Relaxed surfaces of Zr5Os4 (I-43m)

Miller indices refer to the conventional cell with roughly a = 13.1 Å. A slab's termination, or an adsorbate's site, needn't be the most stable one. Unless it was free, the lattice is the bulk crystal's, which may come from another functional.

A (211) slab (56 Os and 70 Zr atoms), relaxed in r2SCAN with the first 46 atoms held:
126
Lattice="11.4167 0 0 0 18.6434 0 0 0 25.3823" pbc="T T F"
Zr 1.782 0 10.952
Os 4.78 0 11.059
Zr 7.609 0 11.085
Os 10.411 0 11.115
Os 4.755 4.657 11.126
Zr 7.611 4.661 11.124
Os 4.753 9.322 11.12
Zr 7.575 9.322 11.109
Os 4.755 13.987 11.126
Zr 7.611 13.983 11.124
Zr 1.931 4.591 11.164
Os 10.476 4.614 11.151
Os 10.476 14.03 11.151
Zr 1.931 14.052 11.164
Zr 2.024 9.322 11.295
Zr 5.83 2.479 12.383
Zr 5.83 16.165 12.383
Os 8.559 2.327 12.471
Zr 11.381 2.318 12.476
Zr 0.019 6.958 12.474
Os 2.876 6.952 12.5
Zr 5.708 6.991 12.469
Os 8.566 6.994 12.466
Os 8.566 11.649 12.466
Zr 0.019 11.686 12.474
Os 2.876 11.692 12.5
Zr 5.708 11.652 12.469
Os 8.559 16.316 12.471
Zr 11.381 16.326 12.476
Zr 3.146 1.615 12.882
Zr 3.146 17.028 12.882
Zr 9.542 9.322 13.734
Os 0.882 0 13.815
Zr 5.784 0 13.815
Zr 9.428 0 13.815
Os 0.954 4.657 13.813
Zr 3.824 4.682 13.841
Os 6.682 4.708 13.833
Zr 9.514 4.661 13.815
Os 0.949 9.322 13.81
Zr 3.806 9.322 13.815
Os 6.67 9.322 13.76
Os 6.682 13.936 13.833
Os 0.954 13.987 13.813
Zr 3.824 13.962 13.841
Zr 9.514 13.983 13.815
Zr 10.89 7.829 7.538
Zr 10.89 10.815 7.538
Zr 1.863 9.322 8.266
Zr 5.663 0 8.451
Zr 11.331 0 8.498
Zr 5.637 4.718 8.511
Zr 5.789 9.322 8.545
Zr 5.637 13.926 8.511
Os 3.014 0 8.644
Zr 11.376 4.519 8.573
Zr 11.376 14.125 8.573
Os 8.631 0 8.73
Os 8.641 4.611 8.7
Os 8.72 9.322 8.673
Os 8.641 14.032 8.7
Os 2.945 4.749 8.783
Os 2.945 13.894 8.783
Zr 3.769 2.324 9.618
Zr 3.769 16.32 9.618
Zr 9.412 2.306 9.711
Zr 9.412 16.337 9.711
Os 6.524 2.362 9.76
Zr 9.302 6.82 9.761
Zr 3.757 6.992 9.769
Os 6.48 7.036 9.838
Os 0.803 7.077 9.754
Os 0.803 11.566 9.754
Os 6.48 11.607 9.838
Zr 3.757 11.651 9.769
Zr 9.302 11.824 9.761
Os 6.524 16.281 9.76
Os 0.805 2.287 9.879
Os 0.805 16.356 9.879
Zr 10.697 9.322 10.362
Os 10.365 2.331 15.145
Os 10.438 6.993 15.096
Os 10.438 11.65 15.096
Os 10.365 16.312 15.145
Os 4.685 2.267 15.207
Zr 7.569 2.355 15.174
Zr 1.863 7.003 15.157
Os 4.763 7.049 15.198
Zr 7.628 7.019 15.155
Zr 1.863 11.64 15.157
Os 4.763 11.594 15.198
Zr 7.628 11.624 15.155
Zr 7.569 16.289 15.174
Os 4.685 16.376 15.207
Zr 1.734 2.486 15.278
Zr 1.734 16.158 15.278
Zr 3.261 0 15.755
Os 8.643 9.322 16.304
Os 8.655 0 16.402
Os 8.641 4.702 16.388
Os 3 9.322 16.41
Os 8.641 13.941 16.388
Os 3.025 4.774 16.452
Zr 5.818 4.824 16.549
Zr 5.848 9.322 16.455
Zr 5.818 13.819 16.549
Os 3.025 13.869 16.452
Zr 0.001 0 16.592
Zr 11.415 4.713 16.599
Zr 0.025 9.322 16.553
Zr 11.415 13.931 16.599
Zr 6.072 0 17.125
Os 0.752 7.016 17.523
Os 0.752 11.628 17.523
Os 0.762 2.344 17.573
Os 6.502 2.575 17.56
Os 6.502 16.069 17.56
Os 0.762 16.299 17.573
Zr 9.453 2.331 17.729
Zr 9.479 7.022 17.676
Zr 3.63 7.07 17.714
Zr 3.63 11.574 17.714
Zr 9.479 11.622 17.676
Zr 9.453 16.313 17.729
Zr 3.878 2.617 17.813
Zr 3.878 16.027 17.813

A (310) slab (84 Os and 105 Zr atoms), relaxed in r2SCAN with the first 77 atoms held:
189
Lattice="13.1829 0 0 -6.5914 20.844 0 0 0 27.6071" pbc="T T F"
Zr -0.033 4.15 11.729
Zr 3.246 4.231 11.688
Zr 6.559 4.188 11.71
Os 8.244 9.379 11.718
Zr -3.296 14.591 11.719
Zr 0 14.591 11.719
Zr 3.296 14.591 11.719
Zr 6.591 14.591 11.719
Os -4.938 19.802 11.72
Os 1.688 19.777 11.669
Os 4.982 19.784 11.684
Zr 9.838 4.106 11.75
Os 1.688 9.405 11.77
Os 4.982 9.398 11.755
Zr -1.142 20.122 12.359
Os 1.609 2.12 12.744
Os 4.904 2.135 12.736
Os 8.267 12.492 12.716
Zr 0 17.518 12.695
Zr 3.311 17.714 12.726
Os 11.53 2.083 12.762
Zr 3.311 7.322 12.786
Zr 6.591 7.295 12.761
Zr 9.872 7.26 12.765
Os -1.647 12.502 12.759
Os 1.676 12.534 12.8
Os 4.944 12.506 12.767
Zr -3.311 17.693 12.788
Zr 6.591 17.717 12.761
Zr 0 7.229 12.96
Zr 7.734 1.445 13.081
Zr -3.246 10.391 13.741
Zr 0 0 13.804
Zr 3.086 0 13.804
Zr 10.097 0 13.804
Os 1.647 5.213 13.799
Os 8.238 5.206 13.803
Os 11.507 5.172 13.831
Os 4.915 5.256 13.789
Zr 0.033 10.431 13.822
Zr 6.624 10.413 13.785
Os -1.676 15.588 13.818
Os 1.647 15.638 13.804
Os 8.238 15.631 13.808
Os 4.915 15.672 13.776
Zr 3.345 10.453 13.866
Zr 1.142 19.399 14.526
Zr 6.591 13.615 14.647
Zr 0 3.127 14.846
Zr 3.281 3.151 14.82
Os -1.647 8.338 14.841
Os 4.944 8.342 14.848
Os 8.267 8.31 14.807
Zr -3.281 13.522 14.821
Zr 0 13.549 14.846
Zr 3.281 13.584 14.842
Os 4.938 18.761 14.845
Zr 9.902 3.13 14.881
Zr 6.591 3.326 14.912
Os 1.676 8.352 14.891
Os -4.982 18.724 14.864
Os -1.688 18.709 14.871
Zr 5.449 0.722 15.248
Os 8.279 11.439 15.838
Os 1.653 1.042 15.887
Os 8.279 1.067 15.938
Os 11.573 1.06 15.924
Zr 0 6.253 15.888
Zr 3.296 6.253 15.888
Zr 6.591 6.253 15.888
Zr 9.887 6.253 15.888
Os -1.609 11.446 15.852
Os 1.653 11.465 15.889
Zr -3.345 16.613 15.919
Zr -0.033 16.656 15.897
Zr 3.246 16.738 15.857
Zr 6.559 16.694 15.879
Zr 0.004 1.69 7.626
Zr 6.592 1.83 7.609
Zr 3.263 1.879 7.679
Zr 9.911 1.856 7.661
Os 4.963 7.14 7.873
Os 8.286 7.125 7.861
Os 1.464 7.357 7.903
Zr -1.085 7.694 7.971
Zr -0.03 4.862 8.399
Zr 3.381 5.245 8.533
Zr 6.599 5.216 8.558
Zr 9.869 5.206 8.623
Zr 1.128 9.94 8.558
Os 8.27 0.08 8.728
Zr 0.013 15.449 8.695
Zr -3.296 15.486 8.711
Zr 3.311 15.468 8.699
Zr 6.594 15.465 8.699
Os 1.684 0.079 8.812
Os 4.944 0.108 8.817
Os 11.517 0.073 8.791
Os -1.414 10.267 8.866
Os 4.896 10.458 8.916
Os 8.226 10.484 8.912
Os 4.897 3.172 9.542
Zr 0.036 18.806 9.49
Zr 3.304 18.801 9.502
Zr 6.598 18.811 9.549
Os 1.62 3.141 9.584
Os 8.245 3.128 9.582
Os 11.517 3.091 9.585
Zr 9.688 8.349 9.569
Zr 3.488 8.423 9.634
Zr 6.593 8.395 9.577
Zr -3.275 18.823 9.628
Os -1.649 13.714 9.7
Os 1.671 13.687 9.72
Os 4.948 13.701 9.719
Os 8.243 13.701 9.703
Zr 1.172 6.77 10.329
Zr 6.581 1.147 10.53
Zr -3.312 11.542 10.574
Zr 3.294 11.527 10.611
Zr 6.587 11.521 10.631
Os -4.944 16.691 10.642
Os -1.644 16.69 10.637
Os 1.675 16.679 10.575
Os 4.953 16.693 10.625
Zr 0.003 1.046 10.723
Zr 9.898 1.03 10.709
Zr 3.28 1.091 10.735
Os 4.929 6.235 10.697
Os 8.227 6.201 10.706
Os -1.64 6.264 10.66
Zr 0.063 11.72 10.679
Zr -1.132 9.094 11.102
Zr 5.431 11.813 16.517
Zr 6.678 9.239 16.828
Zr 0.001 9.376 16.888
Zr 3.303 9.386 16.901
Zr 9.903 9.398 16.87
Os -1.654 14.564 16.889
Os 1.642 14.588 16.882
Os 1.649 4.223 16.988
Os 4.935 4.226 16.971
Os 8.278 4.241 17.02
Os 11.545 4.216 16.998
Os 4.975 14.499 16.993
Zr -3.305 19.708 17.006
Zr 6.597 19.748 17.037
Zr 3.317 19.788 17.043
Zr 7.767 14.145 17.318
Zr 0.019 19.631 17.415
Os -1.735 17.499 17.843
Os 1.705 17.542 17.806
Os 4.917 17.571 17.831
Zr 3.333 2.044 17.908
Os -4.989 17.477 17.86
Zr 0.026 2.025 18.03
Os -1.637 7.268 18.019
Os 1.666 7.282 18.03
Os 4.923 7.275 18.031
Os 8.251 7.321 18.03
Zr -3.066 12.48 18.011
Zr 6.63 2.017 18.064
Zr 9.933 2.078 18.067
Zr 0.005 12.48 18.068
Zr 3.086 12.474 18.109
Os 1.688 0.122 18.666
Os 4.869 0.149 18.688
Os 11.547 0.102 18.714
Os 8.353 0.186 18.786
Os 5.179 10.4 18.842
Zr 0.004 5.298 18.891
Zr 3.293 5.317 18.916
Zr 6.589 5.258 18.879
Zr 9.911 5.313 18.908
Os -1.691 10.218 18.875
Os 1.611 10.195 18.897
Zr 0.007 15.724 19.011
Zr 3.28 15.687 18.987
Zr 7.777 11.041 19.114
Zr -3.208 15.701 19.093
Zr 6.549 16.179 19.315
Zr 5.51 13.222 19.604
Os 8.047 13.678 19.749
Os -1.596 13.763 19.719
Os 1.652 13.766 19.721
Zr 6.572 8.31 19.937
Zr 9.843 8.553 19.927
Zr -0.009 8.527 19.995
Zr 3.323 8.632 19.969
